Relaxed surfaces of Pd7B3 (P63mc)

Miller indices refer to the conventional cell with roughly a = 7.6 Å, c = 4.8 Å. A slab's termination, or an adsorbate's site, needn't be the most stable one. Unless it was free, the lattice is the bulk crystal's, which may come from another functional.

A (10-10) slab (12 B and 28 Pd atoms), relaxed in PBEsol:
40
Lattice="4.837 0 0 0 7.5796 0 0 0 26.2137" pbc="T T F"
Pd 2.215 0 7.147
Pd 4.008 2.377 7.481
Pd 4.008 5.203 7.481
B 1.097 1.662 7.846
B 1.097 5.918 7.846
Pd 1.592 3.79 8.169
Pd 4.786 0 8.658
B 3.573 3.79 8.99
Pd 2.317 1.37 9.529
Pd 2.317 6.21 9.529
Pd 4.758 2.395 10.171
Pd 4.758 5.185 10.171
B 1.072 0 10.604
Pd 2.461 3.79 10.905
Pd 4.013 0 11.478
B 3.529 2.157 11.894
B 3.529 5.423 11.894
Pd 1.609 1.397 12.291
Pd 1.609 6.182 12.291
Pd 4.772 3.79 12.528
Pd 2.353 3.79 13.686
Pd 4.027 1.397 13.923
Pd 4.027 6.182 13.923
B 1.111 2.157 14.32
B 1.111 5.423 14.32
Pd 1.594 0 14.736
Pd 0.043 3.79 15.309
B 3.491 0 15.61
Pd 2.339 2.395 16.042
Pd 2.339 5.185 16.042
Pd 4.736 1.37 16.684
Pd 4.736 6.21 16.684
B 1.155 3.79 17.224
Pd 2.367 0 17.556
Pd 4.01 3.79 18.045
B 3.515 1.662 18.368
B 3.515 5.918 18.368
Pd 1.589 2.377 18.733
Pd 1.589 5.203 18.733
Pd 4.633 0 19.067

A (0001) slab (18 B and 42 Pd atoms), relaxed in PBEsol with the first 20 atoms held:
60
Lattice="7.5796 0 0 -3.7898 6.5641 0 0 0 27.6882" pbc="T T F"
B 0 2.477 11.977
B -1.644 5.326 11.977
B 1.644 5.326 11.977
Pd 1.405 0.811 12.469
Pd 6.175 0.811 12.469
Pd 3.79 4.942 12.469
Pd -1.378 3.581 13.191
Pd 1.378 3.581 13.191
Pd 0 5.967 13.191
Pd 3.79 2.188 13.293
B 2.145 1.239 14.395
B 5.434 1.239 14.395
B 3.79 4.087 14.395
Pd 0 1.622 14.888
Pd -2.385 5.753 14.888
Pd 2.385 5.753 14.888
Pd 3.79 0.597 15.61
Pd 2.412 2.983 15.61
Pd 5.167 2.983 15.61
Pd 0 4.376 15.711
Pd 1.477 0.853 7.641
Pd 6.103 0.853 7.641
B 0 2.304 7.563
Pd 3.79 4.859 7.641
B -1.794 5.412 7.563
B 1.794 5.412 7.563
Pd -1.392 3.573 8.301
Pd 1.392 3.573 8.301
Pd 0 5.983 8.301
Pd 3.79 2.188 8.529
B 2.155 1.244 9.577
B 5.424 1.244 9.577
B 3.79 4.075 9.577
Pd 0 1.631 10.046
Pd -2.377 5.749 10.046
Pd 2.377 5.749 10.046
Pd 3.79 0.586 10.781
Pd 2.402 2.989 10.781
Pd 5.178 2.989 10.781
Pd 0 4.376 10.865
B 0 2.465 16.811
B -1.655 5.332 16.811
B 1.655 5.332 16.811
Pd 1.424 0.822 17.309
Pd 6.156 0.822 17.309
Pd 3.79 4.92 17.309
Pd -1.385 3.577 18.02
Pd 1.385 3.577 18.02
Pd 0 5.975 18.02
Pd 3.79 2.188 18.132
B 2.148 1.24 19.301
B 5.432 1.24 19.301
B 3.79 4.084 19.301
Pd 0 1.662 19.613
Pd -2.35 5.733 19.613
Pd 2.35 5.733 19.613
Pd 0 4.376 20.311
Pd 3.79 0.555 20.449
Pd 2.376 3.005 20.449
Pd 5.204 3.005 20.449

A (11-20) slab (18 B and 42 Pd atoms), relaxed in PBEsol with the first 20 atoms held:
60
Lattice="4.837 0 0 0 13.1282 0 0 0 24.2717" pbc="T T F"
Pd 1.595 1.622 10.93
B 3.522 2.477 10.93
Pd 2.419 4.376 10.93
Pd 4.736 5.967 10.93
Pd 2.317 7.161 10.93
Pd 0 8.752 10.93
B 1.103 10.651 10.93
Pd 4.014 11.506 10.93
Pd 4.014 0.811 12.335
Pd 4.736 3.581 12.307
Pd 2.317 9.548 12.307
Pd 1.595 12.317 12.335
B 3.522 5.326 12.574
B 1.103 7.803 12.574
B 1.103 1.239 13.075
B 3.522 11.89 13.075
Pd 2.317 2.983 13.342
Pd 1.595 5.753 13.315
Pd 4.014 7.375 13.315
Pd 4.736 10.145 13.342
Pd 4.823 2.17 7.169
Pd 2.405 10.958 7.169
Pd 2.492 0.565 7.261
Pd 3.943 4.982 7.269
Pd 1.525 8.146 7.269
Pd 0.074 12.563 7.261
B 0.843 4.014 7.543
B 3.261 9.114 7.543
Pd 2.35 2.973 8.424
Pd 4.768 10.156 8.424
Pd 1.558 5.724 8.557
Pd 3.976 7.404 8.557
B 1.093 1.164 8.655
B 3.512 11.964 8.655
B 3.502 5.324 9.292
B 1.084 7.805 9.292
Pd 4.055 0.839 9.57
Pd 4.777 3.562 9.584
Pd 2.358 9.566 9.584
Pd 1.637 12.29 9.57
Pd 2.36 0.626 14.682
Pd 4.03 4.943 14.661
Pd 1.611 8.186 14.661
Pd 4.778 12.503 14.682
Pd 0.046 2.218 14.752
B 1.138 4.095 14.763
B 3.557 9.033 14.763
Pd 2.464 10.911 14.752
Pd 2.298 3.009 16.192
Pd 1.537 5.814 16.199
Pd 3.956 7.315 16.199
Pd 4.716 10.12 16.192
B 1.197 1.204 16.37
B 3.616 11.924 16.37
B 3.414 5.23 16.666
B 0.995 7.898 16.666
Pd 4.06 0.79 16.954
Pd 1.641 12.338 16.954
Pd 4.691 3.781 17.064
Pd 2.273 9.347 17.064

A (10-11) slab (18 B and 42 Pd atoms), relaxed in PBEsol with the first 25 atoms held:
60
Lattice="7.5796 0 0 3.7898 8.1538 0 0 0 25.8848" pbc="T T F"
Pd 3.79 0.421 10.78
Pd 6.202 4.257 10.957
Pd 8.957 4.257 10.957
Pd 5.195 7.013 11.034
Pd 9.965 7.013 11.034
B 3.79 5.379 11.626
Pd 3.79 3.196 11.865
Pd 1.405 1.599 12.019
Pd 6.175 1.599 12.019
Pd 7.58 6.393 12.514
B 5.935 7.811 12.838
B 9.224 7.811 12.838
B 2.145 3.086 13.316
B 5.434 3.086 13.316
Pd 5.167 5.211 13.258
Pd 9.992 5.211 13.258
Pd 3.79 0.894 13.435
Pd 7.58 3.687 13.485
Pd 3.79 7.794 13.462
B 7.58 5.518 14.528
Pd 3.79 3.29 14.674
Pd 1.405 1.728 14.928
Pd 6.175 1.728 14.928
Pd 6.202 7.127 14.851
Pd 8.957 7.127 14.851
Pd 2.388 4.098 7.295
Pd 5.192 4.098 7.295
Pd 3.79 0.532 7.975
B 3.79 2.784 8.045
Pd 5.172 6.832 8.169
Pd 9.987 6.832 8.169
Pd 7.58 3.68 8.614
B 5.91 5.06 8.981
B 9.249 5.06 8.981
B 2.186 0.152 9.352
B 5.393 0.152 9.352
Pd 2.261 2.255 9.364
Pd 5.319 2.255 9.364
Pd 7.58 6.267 9.411
Pd 7.58 0.733 9.58
Pd 3.79 4.84 9.61
B 7.58 2.624 10.486
B 7.58 0.127 15.554
Pd 3.79 6.063 15.706
Pd 6.193 4.467 16.011
Pd 8.966 4.467 16.011
Pd 3.79 1.114 16.287
B 2.117 2.543 16.783
B 5.463 2.543 16.783
B 5.407 5.996 17.143
B 9.752 5.996 17.143
Pd 5.199 8.062 17.191
Pd 9.96 8.062 17.191
Pd 7.58 2.324 17.252
Pd 3.79 3.741 17.309
Pd 7.58 6.589 17.398
B 3.79 0.362 18.189
Pd 3.79 6.093 18.489
Pd 2.405 1.818 18.719
Pd 5.175 1.818 18.719

A (11-21) slab (24 B and 56 Pd atoms), relaxed in PBEsol with the first 30 atoms held:
80
Lattice="8.9914 0 0 -0.5927 8.9719 0 0 0 26.6366" pbc="T T F"
Pd 6.904 3.009 11.361
B 0.593 2.446 11.5
Pd 6.655 5.922 11.615
B 6.475 0.937 11.697
B 4.582 6.707 11.894
Pd 0.085 4.457 12.039
Pd 0.149 7.39 12.001
Pd 2.042 0.995 12.386
Pd 4.581 4.02 12.446
Pd 2.602 5.982 12.509
Pd 3.849 8.477 12.853
B 3.703 2.143 12.991
Pd 6.772 8.421 13.106
B 1.809 7.913 13.189
B 7.691 6.404 13.386
Pd 5.742 1.769 13.53
Pd 8.665 2.025 13.492
Pd 2.159 3.493 13.878
Pd 5.01 6.226 13.937
Pd 7.098 4.381 14
Pd 0.514 5.789 14.345
B 3.195 5.226 14.483
Pd 0.266 8.702 14.598
B 0.086 3.717 14.68
B 7.776 0.514 14.877
Pd 3.343 1.198 14.984
Pd 2.687 7.236 15.022
Pd 4.644 3.775 15.37
Pd 7.183 6.799 15.429
Pd 5.204 8.761 15.492
Pd 1.589 2.676 7.339
Pd 2.9 5.415 7.65
B 2.784 1.126 7.796
Pd 1.517 7.991 7.959
Pd 8.797 0.504 8.114
Pd 5.372 6.915 8.053
Pd 4.503 0.236 8.33
B 6.341 8.694 8.537
Pd 3.994 3.024 8.664
B 3.392 7.145 8.678
B 2.051 4.008 8.914
Pd 6.566 1.71 9.024
Pd 6.478 4.557 9.049
Pd 7.759 7.14 9.426
Pd -0.018 3.241 9.499
Pd 1.928 1.193 9.664
Pd 1.088 5.751 9.714
B 0.496 8.199 9.824
B 8.139 5.098 10.172
Pd 4.139 5.596 10.153
B 5.133 3.606 10.344
Pd 2.578 7.902 10.511
Pd 5.45 8.233 10.536
Pd 8.508 0.714 10.912
Pd 4.513 1.609 11.021
Pd 2.375 3.509 10.962
Pd 7.056 2.228 15.837
Pd 0.956 2.24 16.047
B 6.247 4.973 15.973
B 1.948 0.205 16.339
B 4.998 1.747 16.267
Pd 8.331 4.578 16.493
Pd 2.34 4.782 16.509
Pd 0.684 7.124 16.843
Pd 4.723 6.317 16.974
Pd 7.563 8.954 17.106
Pd 3.144 8.553 17.392
B 5.702 8.059 17.463
Pd 3.462 2.528 17.577
B 2.616 6.525 17.583
Pd 5.929 3.981 17.841
B 1.38 2.985 17.958
Pd 5.85 1.089 18.058
Pd 1.496 0.809 18.325
Pd 8.307 2.507 18.402
Pd 7.317 6.51 18.357
B 7.766 4.458 18.631
B -0.172 7.942 18.556
Pd 0.799 4.806 18.773
Pd 1.618 7.278 19.34

A (10-12) slab (30 B and 70 Pd atoms), relaxed in PBEsol with the first 36 atoms held:
100
Lattice="7.5796 0 0 0 13.9909 0 0 0 25.9563" pbc="T T F"
Pd 0 13.02 10.86
Pd 3.79 0.241 11.183
B 3.79 10.537 11.25
B 2.145 2.38 11.679
B 5.434 2.38 11.679
Pd 0 5.779 11.829
Pd 0 2.91 12.008
Pd 2.412 11.993 12.008
Pd 5.167 11.993 12.008
Pd 2.412 4.437 12.215
Pd 5.167 4.437 12.215
Pd 2.385 9.144 12.288
Pd 5.195 9.144 12.288
B 1.644 7.051 12.535
B 5.935 7.051 12.535
Pd 0 10.721 12.585
Pd 1.405 0.627 12.849
Pd 6.175 0.627 12.849
Pd 3.79 2.198 13.04
B 0 12.884 12.963
Pd 3.79 6.861 13.13
B 0 4.378 13.52
Pd 0 8.072 13.453
B 1.644 10.211 13.948
B 5.935 10.211 13.948
Pd 3.79 13.61 14.098
Pd 1.378 5.833 14.278
Pd 6.202 5.833 14.278
Pd 3.79 10.741 14.277
Pd 1.378 12.268 14.484
Pd 6.202 12.268 14.484
Pd 1.405 2.985 14.558
Pd 6.175 2.985 14.558
B 2.145 0.891 14.804
B 5.434 0.891 14.804
Pd 3.79 4.562 14.854
Pd 0 4.304 7.4
Pd 0 1.417 7.465
B 1.994 0.909 7.665
B 5.586 0.909 7.665
Pd 2.396 2.86 7.659
Pd 5.184 2.86 7.659
Pd 2.386 7.435 7.821
Pd 5.193 7.435 7.821
B 1.687 5.499 8.125
B 5.893 5.499 8.125
Pd 0 9.217 8.09
Pd 1.408 12.98 8.343
Pd 6.172 12.98 8.343
Pd 3.79 0.516 8.479
Pd 3.79 5.153 8.594
B 0 11.333 8.6
Pd 0 6.539 8.847
B 0 2.821 8.971
B 1.626 8.544 9.369
B 5.954 8.544 9.369
Pd 3.79 11.991 9.595
Pd 3.79 9.05 9.749
Pd 1.379 4.204 9.762
Pd 6.201 4.204 9.762
Pd 1.467 10.605 9.861
Pd 6.113 10.605 9.861
Pd 1.411 1.333 10.008
Pd 6.168 1.333 10.008
Pd 3.79 2.902 10.309
B 2.136 13.215 10.289
B 5.444 13.215 10.289
Pd 2.38 6.8 10.598
Pd 5.199 6.8 10.598
B 3.79 5.079 10.721
Pd 0 8.406 10.774
Pd 2.351 8.426 15.083
Pd 5.228 8.426 15.083
Pd 0 0.634 15.28
B 3.79 6.726 15.327
Pd 0 10.039 15.306
Pd 3.79 1.89 15.727
B 3.79 12.222 15.886
Pd 0 7.462 16.237
B 2.186 3.929 16.307
B 5.393 3.929 16.307
Pd 2.352 13.645 16.58
Pd 5.228 13.645 16.58
Pd 0 4.515 16.659
Pd 2.352 10.796 16.709
Pd 5.227 10.796 16.709
Pd 2.374 5.974 16.79
Pd 5.206 5.974 16.79
B 1.643 8.801 17.093
B 5.937 8.801 17.093
Pd 0 12.395 17.08
Pd 1.373 2.11 17.196
Pd 6.207 2.11 17.196
B 0 0.396 17.321
Pd 3.79 8.349 17.39
Pd 3.79 3.734 17.64
B 0 6.21 17.829
Pd 0 9.812 17.974
Pd 1.387 7.515 18.701
Pd 6.193 7.515 18.701

A (21-31) slab (30 B and 70 Pd atoms), relaxed in PBEsol with the first 30 atoms held:
100
Lattice="8.9914 0 0 2.0094 12.1242 0 0 0 24.9555" pbc="T T F"
B 5.004 2.569 10.63
B 2.688 7.565 10.901
Pd 9.785 10.737 10.869
B 1.894 1.155 11.193
Pd 7.247 7.791 11.555
Pd 8.205 1.118 11.771
Pd 3.46 3.681 11.802
Pd 5.945 5.198 11.815
B 1.387 4.51 11.88
B 8.907 9.053 11.859
Pd 3.709 0.795 12.274
Pd 3.311 11.469 12.286
Pd 9.645 6.461 12.374
Pd 4.878 9.061 12.373
Pd 7.363 10.579 12.386
B 6.39 0.283 12.546
Pd 1.955 8.822 12.473
Pd 5.882 2.364 12.574
Pd 3.577 6.469 12.633
Pd 8.399 3.958 12.654
B 7.606 5.997 12.838
Pd 1.386 2.041 13.076
B 5.29 10.993 13.109
B 4.497 4.583 13.4
Pd 9.849 11.219 13.763
Pd 1.815 4.546 13.979
Pd 6.062 7.109 14.01
Pd 8.548 8.627 14.023
B 0.508 0.356 14.067
B 3.989 7.938 14.088
Pd 2.083 0.912 7.304
Pd 9.212 8.971 7.524
Pd 2.773 10.469 7.515
B 3.681 2.102 7.609
Pd 4.872 6.217 7.578
B 7.263 9.661 7.69
Pd 7.145 4.558 7.837
Pd 6.534 11.631 7.822
Pd 9.687 5.967 7.921
Pd 5.63 2.016 7.972
Pd 8.676 2.177 8.023
Pd 2.27 3.682 8.001
B 2.916 5.661 8.049
Pd 2.726 7.721 8.113
Pd 5.239 9.201 8.17
B 4.502 11.266 8.338
Pd 9.343 11.732 8.265
B 9.079 4.12 8.621
Pd 7.219 7.354 8.578
B 10.376 9.942 8.966
Pd 4.637 4.255 9.371
B 6.239 5.639 9.369
Pd 0.827 0.226 9.637
B 7.795 1.126 9.624
Pd 3.343 1.732 9.675
Pd 7.576 9.806 9.694
Pd 7.028 3.038 10.139
Pd 9.734 8.04 10.072
Pd 3.17 9.452 10.106
Pd 8.284 5.423 10.217
Pd 2.299 5.645 10.179
Pd 4.785 7.145 10.174
B 5.716 8.991 10.329
Pd 5.28 11.097 10.308
Pd 5.802 0.552 10.422
Pd 0.963 3.074 10.423
Pd 5.49 0.364 14.516
Pd 7.949 1.879 14.538
Pd 3.917 2.767 14.518
Pd 6.295 4.182 14.499
Pd 3.265 9.888 14.577
Pd 2.568 0.194 14.698
B 9.046 3.648 14.75
Pd 8.505 5.792 14.778
Pd 1.977 7.402 14.79
Pd 6.102 9.889 14.777
B 10.207 9.449 15.002
Pd 4.041 5.54 15.28
B 5.884 2.247 15.443
B 7.072 7.963 15.63
Pd 1.598 2.595 16.097
Pd 0.245 0.138 16.211
B 3.167 3.919 16.208
Pd 8.512 10.526 16.17
Pd 4.2 7.982 16.341
B 6.487 11.036 16.535
Pd 8.112 3.698 16.668
Pd 6.502 6.174 16.654
B 2.108 0.671 16.824
Pd 1.626 5.42 16.765
Pd 8.949 7.652 16.808
Pd 4.118 0.952 16.854
Pd 5.13 3.532 16.911
B 2.22 7.439 16.853
Pd 6.855 1.137 17.042
B 8.475 5.662 16.998
Pd 1.942 9.576 16.993
Pd 4.49 10.785 17.036
Pd 6.573 9.016 17.31
B 9.809 11.414 17.353

A (21-30) slab (30 B and 70 Pd atoms), relaxed in PBEsol with the first 38 atoms held:
100
Lattice="4.837 0 0 0 20.0537 0 0 0 27.6332" pbc="T T F"
Pd 1.595 1.593 11.489
B 3.522 12.081 11.655
B 1.103 7.973 11.936
Pd 4.014 18.461 12.102
Pd 4.736 10.418 12.247
B 1.103 17.621 12.264
B 3.522 5.54 12.404
Pd 4.736 3.777 12.472
Pd 0 15.756 12.622
Pd 4.014 7.693 12.744
Pd 2.317 14.194 12.923
Pd 4.014 1.062 13.022
Pd 1.595 6.1 13.05
Pd 4.736 13.021 13.149
Pd 1.595 19.523 13.328
Pd 2.419 11.459 13.449
Pd 2.317 3.386 13.6
B 1.103 1.622 13.668
B 3.522 9.595 13.808
Pd 2.317 16.798 13.825
Pd 1.595 8.755 13.97
B 3.522 19.243 14.136
B 1.103 15.135 14.417
Pd 4.014 5.569 14.583
B 1.103 4.729 14.745
Pd 4.736 17.58 14.728
B 3.522 12.702 14.885
Pd 4.736 10.939 14.953
Pd 0 2.865 15.103
Pd 4.014 14.855 15.225
Pd 2.317 1.303 15.404
Pd 4.014 8.224 15.503
Pd 1.595 13.262 15.531
Pd 4.736 0.13 15.63
Pd 1.595 6.631 15.809
Pd 2.419 18.621 15.93
B 1.103 8.784 16.149
Pd 2.317 10.548 16.081
Pd 3.911 4.214 7.289
Pd 4.82 1.448 7.703
B 0.824 3.35 7.747
Pd 2.501 19.931 8.09
Pd 3.967 6.837 8.188
Pd 0.083 18.822 8.306
Pd 1.545 5.266 8.397
Pd 2.411 17.219 8.518
Pd 2.199 9.143 8.651
Pd 2.332 2.47 8.776
B 1.067 7.372 8.761
Pd 1.53 14.475 9.147
B 3.513 5.009 9.186
B 3.266 15.475 9.24
B 1.091 0.713 9.338
Pd 3.991 11.292 9.717
Pd 4.768 3.277 9.802
B 3.518 18.494 9.781
B 1.065 10.463 9.859
Pd 4.769 16.666 9.9
Pd 4.771 8.646 10.089
Pd 4.054 0.584 10.302
Pd 2.308 7.049 10.448
Pd 3.988 13.955 10.536
Pd 1.641 18.974 10.62
Pd 4.746 5.89 10.723
Pd 1.579 12.311 10.839
Pd 2.44 4.294 10.954
Pd 2.359 16.291 11.148
B 1.086 14.493 11.2
B 3.5 2.429 11.364
Pd 2.31 9.62 11.352
Pd 2.33 3.932 16.275
B 3.535 16.771 16.316
Pd 1.603 15.914 16.389
B 3.492 6.321 16.614
B 1.144 2.214 16.938
Pd 4.021 12.731 17.01
Pd 4.735 4.67 17.206
B 1.13 11.921 17.249
B 3.555 19.882 17.396
Pd 4.681 18.098 17.522
Pd 0.046 10.079 17.601
Pd 4.018 1.945 17.72
Pd 2.354 8.492 17.836
Pd 1.615 0.333 17.925
Pd 4.761 7.271 18.022
Pd 3.937 15.357 18.066
Pd 1.524 13.884 18.349
B 0.983 16.007 18.412
Pd 2.373 5.71 18.478
Pd 2.242 17.523 18.52
B 3.515 3.874 18.708
Pd 1.604 3.053 18.815
Pd 2.291 11.144 18.864
B 3.403 13.397 18.921
B 1.167 9.428 19.378
Pd 4.685 12.048 19.587
B 3.538 7.043 19.73
Pd 4.653 5.247 19.884
Pd 4.025 9.098 20.019
Pd 1.587 7.62 20.316

A (11-22) slab (36 B and 84 Pd atoms), relaxed in PBEsol with the first 44 atoms held:
120
Lattice="8.9914 0 0 0 13.1282 0 0 0 26.3798" pbc="T T F"
Pd 2.408 9.548 11.085
Pd 6.904 10.145 11.085
Pd 0.858 1.622 11.217
Pd 5.354 4.942 11.217
B 8.199 7.803 11.687
B 3.703 11.89 11.687
Pd 1.247 7.161 11.826
Pd 5.742 12.531 11.826
Pd 5.797 2.188 11.912
Pd 1.301 4.376 11.912
B 7.776 1.239 11.957
B 3.281 5.326 11.957
Pd 4.17 7.375 11.973
Pd 8.665 12.317 11.973
Pd 3.343 0.811 12.5
Pd 7.839 5.753 12.5
Pd 0.085 9.548 12.567
Pd 4.581 10.145 12.567
B 1.894 2.477 12.841
B 6.39 4.087 12.841
Pd 8.205 2.983 13.124
Pd 3.709 3.581 13.124
Pd 6.655 8.186 13.256
Pd 2.159 11.506 13.256
B 5.004 1.239 13.726
B 0.508 5.326 13.726
Pd 7.043 0.597 13.865
Pd 2.548 5.967 13.865
Pd 0.975 0.811 14.012
Pd 5.471 5.753 14.012
B 4.582 7.803 13.995
Pd 2.602 8.752 13.95
Pd 7.098 10.94 13.95
B 0.086 11.89 13.995
Pd 0.149 7.375 14.539
Pd 4.644 12.317 14.539
Pd 5.882 2.983 14.606
Pd 1.386 3.581 14.606
B 7.691 9.041 14.88
B 3.195 10.651 14.88
Pd 5.01 9.548 15.162
Pd 0.514 10.145 15.162
Pd 3.46 1.622 15.295
Pd 7.956 4.942 15.295
Pd 7.193 1.656 7.255
Pd 2.697 4.908 7.255
Pd 3.405 2.182 7.812
Pd 7.901 4.382 7.812
Pd 7.678 7.115 7.804
Pd 3.183 12.577 7.804
Pd 1.497 7.332 7.978
Pd 5.993 12.36 7.978
B 5.341 1.228 8.077
B 0.845 5.336 8.077
B 5.846 7.776 8.182
B 1.35 11.917 8.182
Pd 0.74 0.768 8.404
Pd 5.236 5.796 8.404
Pd 6.511 9.621 8.457
Pd 2.015 10.071 8.457
B 8.293 2.437 8.775
B 3.797 4.127 8.775
Pd 5.636 3.146 8.955
Pd 1.141 3.418 8.955
Pd 4.05 8.234 9.166
Pd 8.546 11.459 9.166
B 2.386 1.385 9.517
B 6.882 5.179 9.517
Pd 4.392 0.648 9.863
Pd 8.888 5.916 9.863
B 1.984 7.821 9.912
Pd 8.99 8.755 9.865
Pd 4.494 10.937 9.865
B 6.48 11.871 9.912
Pd 7.357 0.788 9.953
Pd 2.862 5.776 9.953
Pd 6.516 7.388 10.426
Pd 2.02 12.304 10.426
Pd 3.303 3.04 10.527
Pd 7.798 3.524 10.527
B 5.084 9.054 10.815
B 0.588 10.639 10.815
B 1.814 7.737 15.753
B 6.31 11.955 15.753
Pd 8.402 2.196 15.949
Pd 3.906 4.368 15.949
Pd 3.865 7.121 15.918
Pd 8.36 12.572 15.918
Pd 6.765 7.416 16.032
Pd 2.269 12.276 16.032
B 1.371 1.208 16.07
B 5.867 5.356 16.07
Pd 5.958 0.867 16.659
Pd 1.462 5.697 16.659
Pd 2.686 9.5 16.652
Pd 7.181 10.192 16.652
B 4.469 2.509 16.992
B 8.965 4.055 16.992
Pd 1.794 2.955 17.204
Pd 6.29 3.609 17.204
Pd 0.253 8.114 17.336
Pd 4.749 11.578 17.336
B 7.758 1.102 17.693
B 3.262 5.462 17.693
Pd 0.83 0.487 18.02
Pd 3.505 0.831 17.96
Pd 8.001 5.734 17.96
Pd 5.326 6.077 18.02
Pd 5.185 8.783 18.024
Pd 0.689 10.909 18.024
B 7.026 7.692 18.1
B 2.53 12.001 18.1
Pd 2.801 7.43 18.478
Pd 7.297 12.262 18.478
Pd 8.414 2.843 18.631
Pd 3.918 3.721 18.631
B 1.548 9.147 18.581
B 6.044 10.545 18.581
Pd 7.651 9.364 19.18
Pd 3.155 10.329 19.18
